Relaxed structures from a DFT study of As on Si's site at the Frank partial of interstitial type in Si (Fd-3m)

They can include metastable forms and reference structures, such as a clean host or a free molecule. Learned potentials proposed many of the starting structures, and made any amorphous part.

The defect in the dipole's cell (AsSi623, net moment 1 μB), relaxed in r2SCAN:
624
Lattice="20.0514 -20.3168 -0.0005 20.2121 20.3168 -0.0013 0 0 15.3992" pbc="T T T"
Si 25.355 -12.391 0.02
Si 18.64 -9.756 0.018
Si 14.106 -9.156 0.003
Si 20.891 -9.01 0.039
Si 14.131 -6.764 0.043
Si 25.561 6.777 0.041
Si 18.803 9.02 0.038
Si 25.589 9.169 0.002
Si 21.053 9.766 0.017
Si 14.34 12.401 0.017
Si 25.37 -10.047 0.059
Si 27.655 -9.518 0.102
Si 27.651 -7.135 0.119
Si 20.917 -6.659 0.079
Si 29.917 -6.556 0.13
Si 23.196 -5.972 0.1
Si 16.364 -5.894 0.067
Si 23.238 -3.597 0.14
Si 16.381 -3.514 0.118
Si 11.803 -2.807 0.12
Si 18.657 -2.736 0.128
Si 21.033 2.748 0.128
Si 27.885 2.821 0.118
Si 23.309 3.526 0.117
Si 16.45 3.607 0.14
Si 23.328 5.906 0.066
Si 16.495 5.982 0.1
Si 9.775 6.564 0.132
Si 18.774 6.669 0.078
Si 12.039 7.146 0.119
Si 12.037 9.528 0.102
Si 14.322 10.057 0.058
Si 29.93 -4.157 0.175
Si 25.524 -2.888 0.167
Si 18.708 -0.365 0.192
Si 20.982 0.377 0.192
Si 14.165 2.898 0.168
Si 9.757 4.167 0.177
Si 25.512 -0.468 0.28
Si 14.176 0.478 0.281
Si 11.917 -0.292 0.425
Si 27.77 0.306 0.424
Si 8.304 -1.341 1.472
Si 31.368 1.358 1.475
Si 6.016 -1.138 1.597
Si 33.654 1.211 1.597
Si 19.753 -19.145 1.749
Si 35.906 -1.956 1.738
As 33.75 -1.101 1.653
Si 5.956 1.124 1.655
Si 3.847 1.956 1.738
Si 37.821 1.988 1.73
Si 22.096 18.345 1.73
Si 19.95 19.161 1.747
Si 17.557 -15.987 1.836
Si 6.398 -4.774 1.839
Si 8.514 -3.637 1.84
Si 31.174 3.663 1.841
Si 33.293 4.791 1.839
Si 22.141 16.003 1.833
Si 24.117 -16.06 1.868
Si 19.754 -15.2 1.854
Si 13.065 -13.197 1.867
Si 26.44 -13.249 1.944
Si 19.748 -12.868 1.897
Si 15.251 -12.225 1.888
Si 21.984 -12.142 1.919
Si 15.262 -9.866 1.925
Si 10.803 -9.569 1.891
Si 17.492 -9.015 1.946
Si 10.864 -7.194 1.887
Si 33.336 -4.73 1.891
Si 35.632 -4.255 1.864
Si 6.362 4.741 1.897
Si 28.827 7.209 1.886
Si 22.202 9.027 1.945
Si 28.892 9.584 1.89
Si 24.432 9.88 1.924
Si 17.713 12.152 1.918
Si 24.444 12.238 1.886
Si 19.949 12.878 1.896
Si 26.628 13.216 1.865
Si 13.255 13.258 1.943
Si 19.947 15.21 1.851
Si 28.739 -10.436 2.031
Si 22.005 -9.807 1.961
Si 24.282 -9.181 1.986
Si 31 -7.487 2.041
Si 24.304 -6.818 2.022
Si 17.513 -6.653 1.988
Si 26.585 -6.2 2.047
Si 12.977 -6.021 1.971
Si 19.776 -5.882 2.007
Si 12.972 -3.588 2.035
Si 19.809 -3.518 2.049
Si 15.228 -2.73 2.05
Si 24.461 2.742 2.05
Si 19.881 3.529 2.049
Si 26.716 3.602 2.034
Si 19.916 5.893 2.007
Si 26.716 6.035 1.97
Si 13.107 6.21 2.047
Si 22.179 6.665 1.987
Si 15.387 6.828 2.021
Si 8.693 7.5 2.042
Si 15.412 9.192 1.985
Si 17.688 9.817 1.96
Si 10.955 10.448 2.031
Si 26.619 -3.793 2.083
Si 28.899 -3.146 2.136
Si 22.096 -2.789 2.068
Si 22.12 -0.414 2.124
Si 17.57 0.425 2.125
Si 17.594 2.801 2.068
Si 10.791 3.158 2.136
Si 13.069 3.803 2.083
Si 15.305 -0.336 2.178
Si 24.384 0.348 2.177
Si 28.805 -0.708 2.425
Si 10.879 0.72 2.425
Si 8.829 -0.07 3.334
Si 30.851 0.094 3.342
Si 5.041 -1.932 3.544
Si 32.506 -1.582 3.612
Si 2.887 -1.161 3.646
Si 36.816 1.181 3.644
Si 7.156 1.595 3.574
Si 34.66 1.943 3.559
Si 20.764 -18.341 3.679
Si 36.853 -1.13 3.68
Si 2.849 1.153 3.662
Si 18.937 18.349 3.672
Si 20.829 -15.998 3.774
Si 23.047 -15.261 3.796
Si 16.458 -15.224 3.766
Si 16.418 -12.901 3.809
Si 23.075 -12.947 3.841
Si 18.634 -12.097 3.826
Si 11.949 -10.227 3.817
Si 9.714 -6.541 3.802
Si 5.193 -4.221 3.755
Si 9.738 -4.152 3.788
Si 32.251 -3.879 3.81
Si 7.444 3.881 3.819
Si 29.947 4.168 3.791
Si 34.498 4.237 3.752
Si 29.978 6.557 3.8
Si 32.106 7.726 3.796
Si 27.745 10.241 3.816
Si 21.061 12.107 3.825
Si 27.799 12.605 3.795
Si 23.275 12.913 3.807
Si 16.62 12.956 3.838
Si 23.237 15.235 3.764
Si 16.653 15.271 3.798
Si 18.87 16.007 3.772
Si 25.356 -12.39 3.87
Si 25.371 -10.046 3.908
Si 18.64 -9.756 3.868
Si 14.106 -9.156 3.853
Si 20.891 -9.01 3.889
Si 14.132 -6.764 3.892
Si 20.917 -6.659 3.929
Si 23.196 -5.972 3.95
Si 16.364 -5.894 3.917
Si 23.328 5.906 3.916
Si 16.495 5.982 3.95
Si 18.774 6.669 3.928
Si 25.561 6.777 3.891
Si 18.803 9.02 3.888
Si 25.589 9.169 3.852
Si 21.053 9.766 3.867
Si 14.322 10.057 3.907
Si 14.34 12.401 3.87
Si 27.657 -9.516 3.953
Si 27.653 -7.133 3.969
Si 29.919 -6.552 3.983
Si 29.933 -4.152 4.026
Si 23.238 -3.597 3.99
Si 16.381 -3.514 3.968
Si 25.524 -2.888 4.018
Si 11.803 -2.807 3.969
Si 18.658 -2.736 3.978
Si 18.708 -0.365 4.042
Si 20.982 0.377 4.042
Si 21.033 2.748 3.978
Si 27.884 2.821 3.969
Si 14.165 2.898 4.018
Si 23.309 3.526 3.968
Si 16.451 3.607 3.99
Si 9.757 4.167 4.027
Si 9.775 6.564 3.982
Si 12.039 7.145 3.969
Si 12.037 9.528 3.953
Si 25.51 -0.469 4.13
Si 14.176 0.478 4.13
Si 11.917 -0.292 4.275
Si 27.766 0.305 4.278
Si 8.304 -1.341 5.321
Si 31.386 1.358 5.333
Si 6.016 -1.138 5.447
Si 33.749 -1.103 5.517
Si 5.956 1.124 5.504
Si 33.671 1.156 5.457
Si 19.749 -19.146 5.598
Si 35.851 -1.953 5.594
Si 3.846 1.956 5.588
Si 37.816 1.987 5.586
Si 22.09 18.346 5.578
Si 19.943 19.159 5.597
Si 24.116 -16.061 5.718
Si 17.555 -15.988 5.686
Si 19.752 -15.2 5.703
Si 13.066 -13.201 5.716
Si 19.747 -12.869 5.747
Si 15.251 -12.225 5.738
Si 10.803 -9.57 5.741
Si 10.864 -7.194 5.736
Si 6.398 -4.774 5.689
Si 33.335 -4.73 5.746
Si 35.631 -4.251 5.719
Si 8.514 -3.637 5.689
Si 31.175 3.656 5.69
Si 6.361 4.74 5.747
Si 33.294 4.787 5.689
Si 28.829 7.207 5.736
Si 28.892 9.583 5.739
Si 24.444 12.238 5.736
Si 19.948 12.88 5.745
Si 26.628 13.216 5.715
Si 19.946 15.211 5.703
Si 22.14 16.003 5.683
Si 26.44 -13.25 5.794
Si 21.984 -12.143 5.769
Si 15.262 -9.867 5.775
Si 22.005 -9.807 5.811
Si 24.282 -9.182 5.835
Si 17.492 -9.015 5.796
Si 17.513 -6.653 5.838
Si 12.977 -6.022 5.82
Si 26.716 6.035 5.819
Si 22.179 6.665 5.837
Si 22.202 9.027 5.795
Si 15.411 9.192 5.835
Si 17.687 9.818 5.809
Si 24.432 9.88 5.774
Si 17.712 12.154 5.768
Si 13.252 13.26 5.793
Si 28.738 -10.438 5.881
Si 31 -7.49 5.892
Si 24.304 -6.818 5.871
Si 26.585 -6.2 5.898
Si 19.776 -5.881 5.857
Si 26.62 -3.794 5.933
Si 12.972 -3.588 5.885
Si 19.809 -3.518 5.899
Si 22.096 -2.789 5.918
Si 15.228 -2.73 5.9
Si 24.462 2.742 5.899
Si 17.594 2.801 5.918
Si 19.881 3.529 5.899
Si 26.717 3.601 5.885
Si 13.069 3.803 5.933
Si 19.917 5.893 5.857
Si 13.107 6.21 5.897
Si 15.387 6.829 5.871
Si 8.692 7.499 5.891
Si 10.954 10.447 5.881
Si 28.898 -3.146 5.988
Si 22.12 -0.414 5.974
Si 15.305 -0.336 6.028
Si 24.384 0.348 6.028
Si 17.57 0.425 5.975
Si 10.791 3.158 5.986
Si 28.807 -0.709 6.276
Si 10.879 0.72 6.275
Si 8.828 -0.07 7.184
Si 30.855 0.082 7.19
Si 5.039 -1.932 7.393
Si 32.525 -1.585 7.423
Si 7.155 1.595 7.424
Si 34.655 1.949 7.4
Si 20.761 -18.342 7.528
Si 2.884 -1.161 7.494
Si 36.848 -1.14 7.516
Si 2.847 1.153 7.512
Si 36.807 1.174 7.496
Si 18.933 18.352 7.527
Si 20.828 -15.999 7.624
Si 23.045 -15.262 7.646
Si 16.458 -15.222 7.617
Si 5.193 -4.221 7.604
Si 9.738 -4.153 7.638
Si 29.95 4.167 7.639
Si 34.5 4.238 7.605
Si 32.107 7.725 7.645
Si 27.799 12.605 7.644
Si 23.236 15.236 7.614
Si 16.652 15.269 7.647
Si 18.867 16.01 7.622
Si 16.419 -12.899 7.659
Si 23.074 -12.948 7.691
Si 25.354 -12.392 7.72
Si 18.635 -12.096 7.676
Si 11.949 -10.228 7.666
Si 18.641 -9.755 7.718
Si 14.106 -9.156 7.703
Si 20.891 -9.009 7.739
Si 14.131 -6.764 7.742
Si 9.715 -6.541 7.652
Si 32.245 -3.872 7.666
Si 7.444 3.881 7.669
Si 29.979 6.555 7.651
Si 25.562 6.777 7.741
Si 18.802 9.02 7.738
Si 25.589 9.169 7.702
Si 21.052 9.767 7.717
Si 27.746 10.241 7.665
Si 21.06 12.108 7.674
Si 14.339 12.401 7.719
Si 23.275 12.913 7.656
Si 16.619 12.956 7.69
Si 25.369 -10.048 7.758
Si 27.654 -9.519 7.802
Si 27.651 -7.137 7.819
Si 20.917 -6.658 7.779
Si 29.915 -6.555 7.831
Si 23.197 -5.972 7.8
Si 16.365 -5.894 7.767
Si 23.239 -3.596 7.839
Si 16.381 -3.514 7.818
Si 11.803 -2.808 7.819
Si 18.658 -2.736 7.828
Si 21.033 2.748 7.828
Si 27.887 2.82 7.819
Si 23.309 3.526 7.818
Si 16.45 3.607 7.84
Si 23.328 5.906 7.766
Si 16.495 5.983 7.799
Si 9.775 6.563 7.831
Si 18.774 6.669 7.778
Si 12.039 7.145 7.819
Si 12.037 9.527 7.802
Si 14.322 10.058 7.757
Si 29.933 -4.159 7.876
Si 25.525 -2.888 7.867
Si 18.709 -0.365 7.892
Si 20.982 0.377 7.892
Si 14.165 2.898 7.867
Si 9.756 4.166 7.876
Si 25.512 -0.468 7.981
Si 14.176 0.478 7.98
Si 11.917 -0.293 8.124
Si 27.769 0.305 8.126
Si 8.301 -1.341 9.171
Si 31.384 1.356 9.175
Si 6.013 -1.138 9.296
Si 33.67 1.15 9.296
Si 19.748 -19.146 9.448
Si 35.844 -1.947 9.437
Si 33.736 -1.111 9.352
Si 5.955 1.124 9.354
Si 3.845 1.955 9.438
Si 37.814 1.984 9.431
Si 22.093 18.346 9.429
Si 19.947 19.159 9.446
Si 17.555 -15.99 9.535
Si 6.397 -4.774 9.538
Si 8.513 -3.637 9.539
Si 31.177 3.653 9.54
Si 33.292 4.789 9.538
Si 22.14 16.003 9.533
Si 24.115 -16.061 9.568
Si 19.751 -15.201 9.553
Si 26.439 -13.251 9.644
Si 13.066 -13.2 9.567
Si 19.747 -12.869 9.597
Si 15.25 -12.225 9.587
Si 21.983 -12.143 9.619
Si 15.262 -9.866 9.625
Si 10.804 -9.571 9.591
Si 17.492 -9.015 9.646
Si 10.864 -7.195 9.587
Si 33.333 -4.732 9.592
Si 35.628 -4.247 9.566
Si 6.36 4.74 9.597
Si 28.829 7.208 9.586
Si 22.202 9.027 9.645
Si 28.892 9.583 9.59
Si 24.432 9.88 9.624
Si 17.712 12.152 9.617
Si 24.444 12.238 9.585
Si 19.947 12.88 9.595
Si 26.628 13.215 9.565
Si 13.251 13.259 9.642
Si 19.945 15.211 9.551
Si 28.738 -10.439 9.73
Si 22.005 -9.808 9.661
Si 24.281 -9.182 9.685
Si 30.999 -7.492 9.739
Si 24.303 -6.819 9.721
Si 17.513 -6.653 9.688
Si 26.584 -6.201 9.747
Si 12.977 -6.022 9.67
Si 19.776 -5.881 9.707
Si 12.972 -3.589 9.734
Si 19.809 -3.518 9.749
Si 15.228 -2.73 9.75
Si 24.462 2.742 9.75
Si 19.881 3.53 9.749
Si 26.718 3.601 9.734
Si 19.916 5.893 9.706
Si 26.717 6.035 9.67
Si 13.107 6.21 9.747
Si 22.179 6.665 9.687
Si 15.387 6.829 9.721
Si 8.691 7.498 9.741
Si 15.411 9.193 9.684
Si 17.688 9.817 9.66
Si 10.953 10.446 9.73
Si 26.619 -3.794 9.782
Si 28.897 -3.148 9.835
Si 22.096 -2.789 9.767
Si 22.12 -0.414 9.825
Si 17.57 0.425 9.824
Si 17.594 2.801 9.767
Si 10.791 3.158 9.836
Si 13.069 3.803 9.783
Si 15.305 -0.336 9.877
Si 24.385 0.348 9.878
Si 28.808 -0.711 10.124
Si 10.879 0.72 10.124
Si 8.828 -0.07 11.033
Si 30.857 0.081 11.034
Si 5.038 -1.931 11.244
Si 34.653 1.947 11.239
Si 32.526 -1.587 11.27
Si 2.883 -1.161 11.346
Si 36.806 1.174 11.343
Si 7.155 1.595 11.274
Si 20.761 -18.342 11.378
Si 36.85 -1.14 11.356
Si 2.846 1.153 11.362
Si 18.934 18.352 11.375
Si 20.828 -15.999 11.473
Si 23.045 -15.262 11.496
Si 16.457 -15.223 11.465
Si 16.419 -12.9 11.508
Si 23.074 -12.948 11.541
Si 18.634 -12.096 11.526
Si 11.95 -10.228 11.518
Si 9.714 -6.541 11.501
Si 5.193 -4.221 11.454
Si 9.738 -4.152 11.487
Si 32.244 -3.874 11.512
Si 7.444 3.881 11.518
Si 29.95 4.167 11.487
Si 34.5 4.236 11.452
Si 29.979 6.556 11.501
Si 32.107 7.724 11.496
Si 27.746 10.241 11.516
Si 21.06 12.108 11.524
Si 27.799 12.605 11.494
Si 23.275 12.913 11.506
Si 16.619 12.956 11.539
Si 23.237 15.236 11.463
Si 16.651 15.269 11.49
Si 18.867 16.01 11.471
Si 25.354 -12.392 11.57
Si 25.369 -10.048 11.608
Si 18.641 -9.755 11.568
Si 14.106 -9.156 11.553
Si 20.891 -9.009 11.589
Si 14.131 -6.764 11.592
Si 20.917 -6.658 11.628
Si 23.196 -5.972 11.649
Si 16.364 -5.894 11.616
Si 23.328 5.906 11.616
Si 16.495 5.983 11.649
Si 18.774 6.669 11.628
Si 25.562 6.777 11.591
Si 18.802 9.02 11.588
Si 25.589 9.169 11.552
Si 21.052 9.767 11.567
Si 14.322 10.058 11.608
Si 14.339 12.401 11.568
Si 27.654 -9.519 11.652
Si 27.651 -7.137 11.668
Si 29.915 -6.557 11.679
Si 29.933 -4.16 11.722
Si 23.239 -3.596 11.689
Si 16.381 -3.514 11.668
Si 25.525 -2.888 11.716
Si 11.803 -2.808 11.669
Si 18.658 -2.736 11.678
Si 18.708 -0.365 11.742
Si 20.982 0.377 11.742
Si 21.033 2.748 11.678
Si 27.888 2.82 11.669
Si 14.165 2.898 11.717
Si 23.309 3.526 11.667
Si 16.45 3.607 11.689
Si 9.756 4.166 11.726
Si 9.775 6.563 11.681
Si 12.039 7.145 11.669
Si 12.037 9.527 11.652
Si 25.513 -0.468 11.831
Si 14.176 0.478 11.83
Si 11.917 -0.292 11.974
Si 27.772 0.304 11.974
Si 8.304 -1.341 13.021
Si 31.382 1.358 13.019
Si 6.016 -1.138 13.146
Si 33.668 1.154 13.138
Si 33.751 -1.106 13.187
Si 5.956 1.124 13.204
Si 19.748 -19.146 13.299
Si 35.852 -1.954 13.279
Si 3.846 1.956 13.287
Si 37.815 1.986 13.275
Si 22.09 18.346 13.282
Si 19.942 19.159 13.297
Si 24.116 -16.061 13.418
Si 17.555 -15.989 13.384
Si 19.751 -15.2 13.403
Si 13.067 -13.202 13.418
Si 19.747 -12.869 13.446
Si 15.251 -12.225 13.437
Si 10.803 -9.569 13.441
Si 10.864 -7.194 13.436
Si 6.398 -4.774 13.388
Si 33.333 -4.732 13.437
Si 35.63 -4.252 13.412
Si 8.514 -3.637 13.389
Si 31.176 3.655 13.389
Si 6.361 4.74 13.447
Si 33.295 4.786 13.388
Si 28.829 7.208 13.436
Si 28.892 9.583 13.44
Si 24.444 12.238 13.435
Si 19.948 12.879 13.445
Si 26.628 13.216 13.415
Si 19.946 15.211 13.399
Si 22.141 16.003 13.383
Si 26.439 -13.251 13.494
Si 21.983 -12.143 13.469
Si 15.262 -9.867 13.475
Si 22.005 -9.808 13.51
Si 24.282 -9.182 13.535
Si 17.492 -9.015 13.496
Si 17.513 -6.653 13.538
Si 12.977 -6.022 13.52
Si 26.716 6.035 13.519
Si 22.179 6.665 13.537
Si 22.202 9.027 13.495
Si 15.411 9.193 13.534
Si 17.688 9.818 13.51
Si 24.432 9.88 13.473
Si 17.712 12.154 13.467
Si 13.251 13.259 13.492
Si 28.738 -10.438 13.58
Si 30.999 -7.491 13.588
Si 24.303 -6.819 13.571
Si 26.584 -6.201 13.596
Si 19.776 -5.881 13.557
Si 26.618 -3.794 13.632
Si 12.972 -3.588 13.584
Si 19.809 -3.518 13.599
Si 22.096 -2.789 13.617
Si 15.228 -2.73 13.599
Si 24.462 2.742 13.599
Si 17.594 2.801 13.617
Si 19.881 3.529 13.598
Si 26.717 3.601 13.582
Si 13.069 3.804 13.633
Si 19.916 5.893 13.556
Si 13.107 6.211 13.597
Si 15.387 6.829 13.571
Si 8.692 7.499 13.591
Si 10.953 10.446 13.58
Si 28.898 -3.152 13.682
Si 22.12 -0.414 13.674
Si 15.305 -0.336 13.727
Si 24.384 0.348 13.727
Si 17.57 0.425 13.674
Si 10.791 3.158 13.686
Si 28.808 -0.715 13.975
Si 10.879 0.72 13.974
Si 8.829 -0.07 14.883
Si 30.855 0.093 14.885
Si 5.041 -1.932 15.093
Si 32.513 -1.597 15.083
Si 7.156 1.595 15.124
Si 34.658 1.939 15.079
Si 20.763 -18.341 15.226
Si 2.887 -1.161 15.195
Si 36.852 -1.131 15.193
Si 2.849 1.153 15.212
Si 36.815 1.181 15.195
Si 18.936 18.35 15.231
Si 20.829 -15.998 15.323
Si 23.047 -15.261 15.345
Si 16.458 -15.226 15.316
Si 5.193 -4.221 15.304
Si 9.738 -4.152 15.337
Si 29.948 4.168 15.335
Si 34.498 4.232 15.306
Si 32.106 7.726 15.344
Si 27.799 12.605 15.344
Si 23.237 15.235 15.313
Si 16.654 15.27 15.338
Si 18.871 16.007 15.321
Si 16.418 -12.902 15.358
Si 23.075 -12.947 15.39
Si 18.634 -12.098 15.375
Si 11.949 -10.227 15.366
Si 9.714 -6.541 15.351
Si 32.246 -3.884 15.365
Si 7.444 3.882 15.368
Si 29.978 6.557 15.352
Si 27.745 10.242 15.365
Si 21.061 12.107 15.373
Si 23.275 12.913 15.356
Si 16.62 12.955 15.39
